Relaxed structures: I4/mmm NbGa3(101) on P63/mmc BN(0001)

3 cells of NbGa3(101) on 10 of BN(0001), with [11-1] along [11-20]; the film is strained by +3.5% and −2.4% in the plane and −0.3% along its normal. The learned potential PET-MAD placed the film on the substrate, for up to three pairs of terminations. DFT then relaxed up to 6 Å on each side of the interface, with the rest of the substrate held and the rest of the film rigid, and the same atoms of each slab alone.

The interface (60 B, 36 Ga, 60 N and 12 Nb atoms), relaxed in r2SCAN+rVV10:
168
Lattice="-5.0046 0 0 -1.2511 -10.8352 0 0 0 46.08" pbc="T T F"
N -4.988 -10.113 6.647
N -2.486 -10.113 6.647
B -3.737 -9.39 6.647
B -1.235 -9.39 6.647
N -3.737 -7.946 6.647
N -1.235 -7.946 6.647
B -4.988 -7.223 6.647
B -2.486 -7.223 6.647
N -4.988 -5.779 6.647
N -2.486 -5.779 6.647
B -3.737 -5.056 6.647
B -1.234 -5.056 6.647
N -3.737 -3.611 6.647
N -1.235 -3.611 6.647
B -4.988 -2.889 6.647
B -2.486 -2.889 6.647
N -4.988 -1.444 6.647
N -2.486 -1.444 6.647
B -3.737 -0.722 6.647
B -1.234 -0.722 6.647
B -5.014 -10.122 9.97
B -2.512 -10.122 9.97
N -3.763 -9.4 9.97
N -1.261 -9.4 9.97
B -3.763 -7.955 9.97
B -1.261 -7.955 9.97
N -5.014 -7.233 9.97
N -2.512 -7.233 9.97
B -5.014 -5.788 9.97
B -2.512 -5.788 9.97
N -3.763 -5.066 9.97
N -1.261 -5.066 9.97
B -3.763 -3.621 9.97
B -1.261 -3.621 9.97
N -5.014 -2.898 9.97
N -2.512 -2.898 9.97
B -5.014 -1.454 9.97
B -2.512 -1.454 9.97
N -3.763 -0.732 9.97
N -1.261 -0.732 9.97
N -5.005 -10.113 13.339
N -2.502 -10.113 13.339
B -3.753 -9.39 13.339
B -1.251 -9.39 13.339
N -3.753 -7.946 13.339
N -1.251 -7.946 13.339
B -5.005 -7.223 13.339
B -2.502 -7.223 13.339
N -5.005 -5.779 13.339
N -2.502 -5.779 13.339
B -3.753 -5.056 13.339
B -1.251 -5.056 13.339
N -3.753 -3.612 13.339
N -1.251 -3.612 13.339
B -5.005 -2.889 13.339
B -2.502 -2.889 13.339
N -5.005 -1.445 13.339
N -2.502 -1.445 13.339
B -3.753 -0.722 13.339
B -1.251 -0.722 13.339
B -5.005 -10.113 16.574
B -2.502 -10.113 16.574
N -3.753 -9.39 16.574
N -1.251 -9.39 16.574
B -3.753 -7.946 16.574
B -1.251 -7.946 16.574
N -5.005 -7.223 16.574
N -2.502 -7.223 16.574
B -5.005 -5.779 16.574
B -2.502 -5.779 16.574
N -3.753 -5.056 16.574
N -1.251 -5.056 16.574
B -3.753 -3.612 16.574
B -1.251 -3.612 16.574
N -5.005 -2.889 16.574
N -2.502 -2.889 16.574
B -5.005 -1.445 16.574
B -2.502 -1.445 16.574
N -3.753 -0.722 16.574
N -1.251 -0.722 16.574
N -5.014 -10.112 19.902
N -2.511 -10.111 19.902
B -3.763 -9.39 19.9
B -1.26 -9.388 19.9
N -3.763 -7.945 19.896
N -1.261 -7.944 19.896
B -5.014 -7.221 19.893
B -2.512 -7.222 19.894
N -5.013 -5.777 19.89
N -2.512 -5.778 19.89
B -3.762 -5.054 19.891
B -1.261 -5.055 19.89
N -3.762 -3.609 19.893
N -1.261 -3.611 19.893
B -5.014 -2.888 19.896
B -2.511 -2.887 19.896
N -5.015 -1.444 19.9
N -2.512 -1.443 19.901
B -3.764 -0.721 19.901
B -1.261 -0.72 19.901
B -5.023 -10.111 23.24
B -2.524 -10.111 23.247
N -3.774 -9.388 23.235
N -1.271 -9.389 23.235
B -3.773 -7.943 23.221
B -1.27 -7.943 23.22
N -5.024 -7.221 23.214
N -2.521 -7.222 23.207
B -5.025 -5.777 23.199
B -2.523 -5.777 23.194
N -3.774 -5.055 23.181
N -1.271 -5.054 23.196
B -3.775 -3.61 23.199
B -1.272 -3.609 23.208
N -5.025 -2.887 23.204
N -2.524 -2.888 23.218
B -5.026 -1.444 23.237
B -2.523 -1.444 23.243
N -3.774 -0.721 23.24
N -1.272 -0.72 23.257
Ga -1.386 -9.005 26.549
Ga -3.882 -1.781 26.548
Ga -2.638 -5.39 26.554
Nb -3.719 -7.899 27.447
Nb -1.216 -0.679 27.446
Nb -4.97 -4.288 27.455
Ga -4.887 -10.453 27.963
Ga -1.137 -6.842 27.977
Ga -2.385 -3.23 27.975
Ga -2.355 -9.433 29.065
Ga -3.603 -5.819 29.069
Ga -4.851 -2.204 29.066
Ga -4.968 -8.419 29.903
Ga -1.214 -4.804 29.908
Ga -2.464 -1.192 29.904
Nb -2.451 -7.414 30.853
Nb -3.702 -3.801 30.856
Nb -4.954 -0.189 30.855
Ga -3.675 -9.985 31.633
Ga -4.926 -6.374 31.632
Ga -1.172 -2.76 31.633
Ga -1.134 -8.948 32.549
Ga -2.385 -5.337 32.549
Ga -3.636 -1.725 32.549
Ga -3.608 -7.89 33.414
Ga -4.859 -4.278 33.414
Ga -1.106 -0.666 33.414
Nb -4.818 -10.467 34.279
Nb -1.065 -6.855 34.279
Nb -2.316 -3.243 34.279
Ga -2.281 -9.438 35.145
Ga -3.532 -5.826 35.145
Ga -4.783 -2.215 35.145
Ga -4.733 -8.383 36.032
Ga -0.98 -4.771 36.032
Ga -2.231 -1.16 36.032
Ga -2.188 -7.327 36.816
Ga -3.439 -3.715 36.816
Ga -4.69 -0.104 36.816
Nb -3.415 -9.92 37.745
Nb -4.667 -6.308 37.745
Nb -0.913 -2.696 37.745
Ga -5.743 -8.868 38.717
Ga -1.989 -5.256 38.717
Ga -3.241 -1.644 38.717
Ga -2.91 -7.659 39.334
Ga -4.162 -4.047 39.334
Ga -0.408 -0.436 39.334

The strained slab of I4/mmm NbGa3(101) alone (36 Ga and 12 Nb atoms), relaxed in r2SCAN+rVV10:
48
Lattice="-5.0046 0 0 -1.2511 -10.8352 0 0 0 25.92" pbc="T T F"
Ga -1.362 -9.001 6.591
Ga -2.613 -5.389 6.591
Ga -3.864 -1.778 6.592
Nb -3.709 -7.903 7.487
Nb -4.961 -4.292 7.487
Nb -1.207 -0.68 7.487
Ga -4.884 -10.458 8.049
Ga -1.131 -6.846 8.049
Ga -2.382 -3.235 8.051
Ga -2.348 -9.434 9.105
Ga -3.599 -5.822 9.105
Ga -4.851 -2.21 9.105
Ga -4.947 -8.417 9.947
Ga -1.194 -4.805 9.947
Ga -2.445 -1.193 9.947
Nb -2.424 -7.408 10.888
Nb -3.675 -3.796 10.888
Nb -4.926 -0.184 10.888
Ga -3.645 -9.981 11.673
Ga -4.896 -6.369 11.674
Ga -1.143 -2.757 11.673
Ga -1.102 -8.943 12.585
Ga -2.353 -5.331 12.585
Ga -3.604 -1.719 12.585
Ga -3.577 -7.884 13.449
Ga -4.828 -4.272 13.449
Ga -1.075 -0.661 13.449
Nb -4.787 -10.461 14.314
Nb -1.034 -6.85 14.314
Nb -2.285 -3.238 14.314
Ga -2.25 -9.432 15.18
Ga -3.501 -5.821 15.18
Ga -4.752 -2.209 15.18
Ga -4.702 -8.378 16.067
Ga -0.949 -4.766 16.067
Ga -2.2 -1.154 16.067
Ga -2.156 -7.322 16.852
Ga -3.407 -3.71 16.852
Ga -4.659 -0.098 16.852
Nb -3.384 -9.914 17.781
Nb -4.635 -6.302 17.781
Nb -0.882 -2.691 17.781
Ga -5.712 -8.862 18.753
Ga -1.958 -5.25 18.753
Ga -3.209 -1.639 18.753
Ga -2.879 -7.654 19.369
Ga -4.13 -4.042 19.369
Ga -0.377 -0.43 19.369

The interface (60 B, 36 Ga, 60 N and 12 Nb atoms), relaxed in r2SCAN+rVV10:
168
Lattice="-5.0046 0 0 -1.2511 -10.8352 0 0 0 46.08" pbc="T T F"
N -4.988 -10.113 6.708
N -2.486 -10.113 6.708
B -3.737 -9.39 6.709
B -1.235 -9.39 6.709
N -3.737 -7.946 6.708
N -1.235 -7.946 6.708
B -4.988 -7.223 6.709
B -2.486 -7.223 6.709
N -4.988 -5.779 6.708
N -2.486 -5.779 6.708
B -3.737 -5.056 6.709
B -1.234 -5.056 6.709
N -3.737 -3.611 6.708
N -1.235 -3.611 6.708
B -4.988 -2.889 6.709
B -2.486 -2.889 6.709
N -4.988 -1.444 6.708
N -2.486 -1.444 6.708
B -3.737 -0.722 6.709
B -1.234 -0.722 6.709
B -5.014 -10.122 10.032
B -2.512 -10.122 10.032
N -3.763 -9.4 10.032
N -1.261 -9.4 10.032
B -3.763 -7.955 10.032
B -1.261 -7.955 10.032
N -5.014 -7.233 10.032
N -2.512 -7.233 10.032
B -5.014 -5.788 10.032
B -2.512 -5.788 10.032
N -3.763 -5.066 10.032
N -1.261 -5.066 10.032
B -3.763 -3.621 10.032
B -1.261 -3.621 10.032
N -5.014 -2.898 10.032
N -2.512 -2.898 10.032
B -5.014 -1.454 10.032
B -2.512 -1.454 10.032
N -3.763 -0.732 10.032
N -1.261 -0.732 10.032
N -5.005 -10.113 13.4
N -2.502 -10.113 13.4
B -3.753 -9.39 13.4
B -1.251 -9.39 13.4
N -3.753 -7.946 13.4
N -1.251 -7.946 13.4
B -5.005 -7.223 13.4
B -2.502 -7.223 13.4
N -5.005 -5.779 13.4
N -2.502 -5.779 13.4
B -3.753 -5.056 13.4
B -1.251 -5.056 13.4
N -3.753 -3.612 13.4
N -1.251 -3.612 13.4
B -5.005 -2.889 13.4
B -2.502 -2.889 13.4
N -5.005 -1.445 13.4
N -2.502 -1.445 13.4
B -3.753 -0.722 13.4
B -1.251 -0.722 13.4
B -5.005 -10.113 16.636
B -2.502 -10.113 16.636
N -3.753 -9.39 16.636
N -1.251 -9.39 16.636
B -3.753 -7.946 16.636
B -1.251 -7.946 16.636
N -5.005 -7.223 16.636
N -2.502 -7.223 16.636
B -5.005 -5.779 16.636
B -2.502 -5.779 16.636
N -3.753 -5.056 16.636
N -1.251 -5.056 16.636
B -3.753 -3.612 16.636
B -1.251 -3.612 16.636
N -5.005 -2.889 16.636
N -2.502 -2.889 16.636
B -5.005 -1.445 16.636
B -2.502 -1.445 16.636
N -3.753 -0.722 16.636
N -1.251 -0.722 16.636
N -5.005 -10.1 19.967
N -2.503 -10.1 19.967
B -3.754 -9.378 19.967
B -1.251 -9.378 19.967
N -3.754 -7.933 19.968
N -1.252 -7.933 19.968
B -5.005 -7.211 19.968
B -2.503 -7.211 19.968
N -5.005 -5.766 19.969
N -2.503 -5.766 19.97
B -3.754 -5.044 19.969
B -1.252 -5.044 19.97
N -3.754 -3.599 19.97
N -1.252 -3.599 19.97
B -5.005 -2.877 19.97
B -2.503 -2.877 19.97
N -5.005 -1.432 19.968
N -2.503 -1.432 19.968
B -3.754 -0.71 19.968
B -1.252 -0.71 19.968
B -5.019 -10.085 23.284
B -2.517 -10.085 23.281
N -3.769 -9.363 23.267
N -1.265 -9.363 23.287
B -3.768 -7.918 23.278
B -1.265 -7.918 23.286
N -5.019 -7.196 23.276
N -2.517 -7.196 23.289
B -5.02 -5.752 23.292
B -2.516 -5.752 23.295
N -3.768 -5.029 23.295
N -1.266 -5.029 23.295
B -3.766 -3.584 23.289
B -1.266 -3.585 23.289
N -5.018 -2.862 23.279
N -2.516 -2.862 23.284
B -5.019 -1.415 23.283
B -2.517 -1.417 23.286
N -3.768 -0.695 23.289
N -1.266 -0.695 23.279
Ga -2.868 -9.738 26.542
Ga -4.12 -6.128 26.543
Ga -0.365 -2.521 26.549
Ga -4.956 -8.501 27.217
Ga -1.208 -4.894 27.2
Ga -2.45 -1.278 27.209
Nb -2.226 -7.357 28.177
Nb -3.473 -3.744 28.18
Nb -4.723 -0.134 28.176
Ga -3.454 -9.959 29.078
Ga -4.707 -6.344 29.078
Ga -0.952 -2.737 29.081
Ga -5.925 -8.907 29.892
Ga -2.169 -5.295 29.891
Ga -3.422 -1.683 29.892
Ga -3.398 -7.872 30.754
Ga -4.648 -4.261 30.756
Ga -0.895 -0.649 30.755
Nb -4.623 -10.452 31.631
Nb -0.87 -6.841 31.631
Nb -2.121 -3.229 31.631
Ga -2.094 -9.429 32.503
Ga -3.345 -5.817 32.503
Ga -4.596 -2.206 32.503
Ga -4.561 -8.377 33.363
Ga -0.807 -4.766 33.363
Ga -2.058 -1.154 33.363
Ga -2.031 -7.319 34.227
Ga -3.282 -3.707 34.227
Ga -4.533 -0.096 34.227
Nb -3.247 -9.908 35.048
Nb -4.499 -6.297 35.048
Nb -0.745 -2.685 35.048
Ga -5.721 -8.91 35.981
Ga -1.967 -5.298 35.981
Ga -3.219 -1.687 35.981
Ga -3.261 -7.866 36.795
Ga -4.512 -4.254 36.795
Ga -0.759 -0.642 36.795
Ga -4.494 -10.469 37.878
Ga -5.745 -6.857 37.878
Ga -1.992 -3.245 37.878
Nb -1.915 -9.399 38.45
Nb -3.166 -5.788 38.45
Nb -4.417 -2.176 38.45
Ga -4.231 -8.311 39.37
Ga -5.482 -4.699 39.37
Ga -1.729 -1.087 39.37

The strained slab of I4/mmm NbGa3(101) alone (36 Ga and 12 Nb atoms), relaxed in r2SCAN+rVV10:
48
Lattice="-5.0046 0 0 -1.2511 -10.8352 0 0 0 25.92" pbc="T T F"
Ga -2.821 -9.73 6.518
Ga -4.072 -6.118 6.517
Ga -0.32 -2.507 6.519
Ga -4.908 -8.486 7.213
Ga -1.155 -4.874 7.213
Ga -2.406 -1.262 7.214
Nb -2.19 -7.357 8.171
Nb -3.441 -3.745 8.171
Nb -4.693 -0.134 8.171
Ga -3.417 -9.951 9.07
Ga -4.668 -6.339 9.07
Ga -0.915 -2.728 9.07
Ga -5.887 -8.902 9.879
Ga -2.134 -5.29 9.879
Ga -3.385 -1.678 9.88
Ga -3.363 -7.868 10.748
Ga -4.614 -4.256 10.748
Ga -0.861 -0.644 10.748
Nb -4.586 -10.445 11.621
Nb -0.833 -6.833 11.621
Nb -2.084 -3.222 11.621
Ga -2.055 -9.422 12.494
Ga -3.306 -5.81 12.494
Ga -4.557 -2.198 12.494
Ga -4.522 -8.37 13.354
Ga -0.768 -4.758 13.354
Ga -2.02 -1.146 13.354
Ga -1.992 -7.311 14.218
Ga -3.243 -3.7 14.218
Ga -4.494 -0.088 14.218
Nb -3.208 -9.901 15.04
Nb -4.46 -6.289 15.04
Nb -0.706 -2.677 15.04
Ga -5.682 -8.902 15.973
Ga -1.928 -5.291 15.973
Ga -3.179 -1.679 15.973
Ga -3.222 -7.858 16.787
Ga -4.473 -4.246 16.787
Ga -0.72 -0.635 16.787
Ga -4.455 -10.461 17.87
Ga -5.706 -6.849 17.87
Ga -1.953 -3.237 17.87
Nb -1.876 -9.392 18.442
Nb -3.127 -5.78 18.442
Nb -4.378 -2.168 18.442
Ga -4.192 -8.303 19.362
Ga -5.444 -4.691 19.362
Ga -1.69 -1.079 19.362
